Relaxed crystal structures

BaCu2Se2 (Pnma), relaxed in HSE06+D3:
{"group": "Pnma", "cell": {"a": 9.415, "b": 4.127, "c": 10.602}, "sites": [["Ba", "4c", 0.2432, 0.25, 0.3223], ["Cu", "4c", 0.0547, 0.25, 0.611], ["Cu", "4c", 0.0787, 0.25, 0.0441], ["Se", "4c", 0.4765, 0.25, 0.6703], ["Se", "4c", 0.3394, 0.25, 0.0374]]}

BaCu2Te2 (Pnma), relaxed in HSE06+D3:
{"group": "Pnma", "cell": {"a": 9.9, "b": 4.365, "c": 11.285}, "sites": [["Ba", "4c", 0.2439, 0.25, 0.321], ["Cu", "4c", 0.0558, 0.25, 0.6114], ["Cu", "4c", 0.0735, 0.25, 0.0443], ["Te", "4c", 0.4752, 0.25, 0.6714], ["Te", "4c", 0.3373, 0.25, 0.036]]}

BaCu2TeSe (Pnma), relaxed in HSE06+D3:
{"group": "Pnma", "cell": {"a": 9.745, "b": 4.262, "c": 10.793}, "sites": [["Ba", "4c", 0.2479, 0.25, 0.3277], ["Cu", "4c", 0.0544, 0.25, 0.5958], ["Cu", "4c", 0.0844, 0.25, 0.0436], ["Te", "4c", 0.4715, 0.25, 0.6755], ["Se", "4c", 0.3379, 0.25, 0.0382]]}

BaAg2Te2 (Pnma), relaxed in HSE06+D3:
{"group": "Pnma", "cell": {"a": 10.755, "b": 4.551, "c": 11.565}, "sites": [["Ba", "4c", 0.2605, 0.25, 0.3057], ["Ag", "4c", 0.0625, 0.25, 0.5879], ["Ag", "4c", 0.062, 0.25, 0.0464], ["Te", "4c", 0.4709, 0.25, 0.6881], ["Te", "4c", 0.3173, 0.25, 0.0152]]}

BaCuZnPTe (Pnma), relaxed in HSE06+D3:
{"group": "Pnma", "cell": {"a": 9.785, "b": 4.19, "c": 10.864}, "sites": [["Ba", "4c", 0.2512, 0.25, 0.3251], ["Zn", "4c", 0.0519, 0.25, 0.5908], ["Cu", "4c", 0.1064, 0.25, 0.04], ["Te", "4c", 0.4694, 0.25, 0.669], ["P", "4c", 0.3421, 0.25, 0.0364]]}

BaAgCuTe2 (Pnma), relaxed in HSE06+D3:
{"group": "Pnma", "cell": {"a": 10.331, "b": 4.419, "c": 11.502}, "sites": [["Ba", "4c", 0.2533, 0.25, 0.309], ["Ag", "4c", 0.0564, 0.25, 0.6039], ["Cu", "4c", 0.0622, 0.25, 0.043], ["Te", "4c", 0.4696, 0.25, 0.6696], ["Te", "4c", 0.3149, 0.25, 0.0216]]}

SrAgCuTe2 (Pnma), relaxed in HSE06+D3:
{"group": "Pnma", "cell": {"a": 10.425, "b": 4.314, "c": 11.099}, "sites": [["Sr", "4c", 0.2617, 0.25, 0.2947], ["Ag", "4c", 0.0586, 0.25, 0.5829], ["Cu", "4c", 0.051, 0.25, 0.0468], ["Te", "4c", 0.4714, 0.25, 0.6807], ["Te", "4c", 0.2994, 0.25, 0.0063]]}

BaAgCuTe2 (P3m1), relaxed in HSE06+D3:
{"group": "P3m1", "cell": {"a": 4.577, "c": 7.657}, "sites": [["Ba", "1a", 0, 0, 0], ["Ag", "1b", "1/3", "2/3", 0.6327], ["Cu", "1c", "2/3", "1/3", 0.3682], ["Te", "1b", "1/3", "2/3", 0.2698], ["Te", "1c", "2/3", "1/3", 0.7287]]}

BaAgCuTe2 (P4/nmm), relaxed in HSE06+D3:
{"group": "P4/nmm", "origin": 2, "cell": {"a": 4.245, "c": 14.302}, "sites": [["Ba", "2c", 0.25, 0.25, 0.2386], ["Cu", "2a", 0.75, 0.25, 0], ["Ag", "2b", 0.75, 0.25, 0.5], ["Te", "2c", 0.25, 0.25, 0.8906], ["Te", "2c", 0.25, 0.25, 0.6335]]}
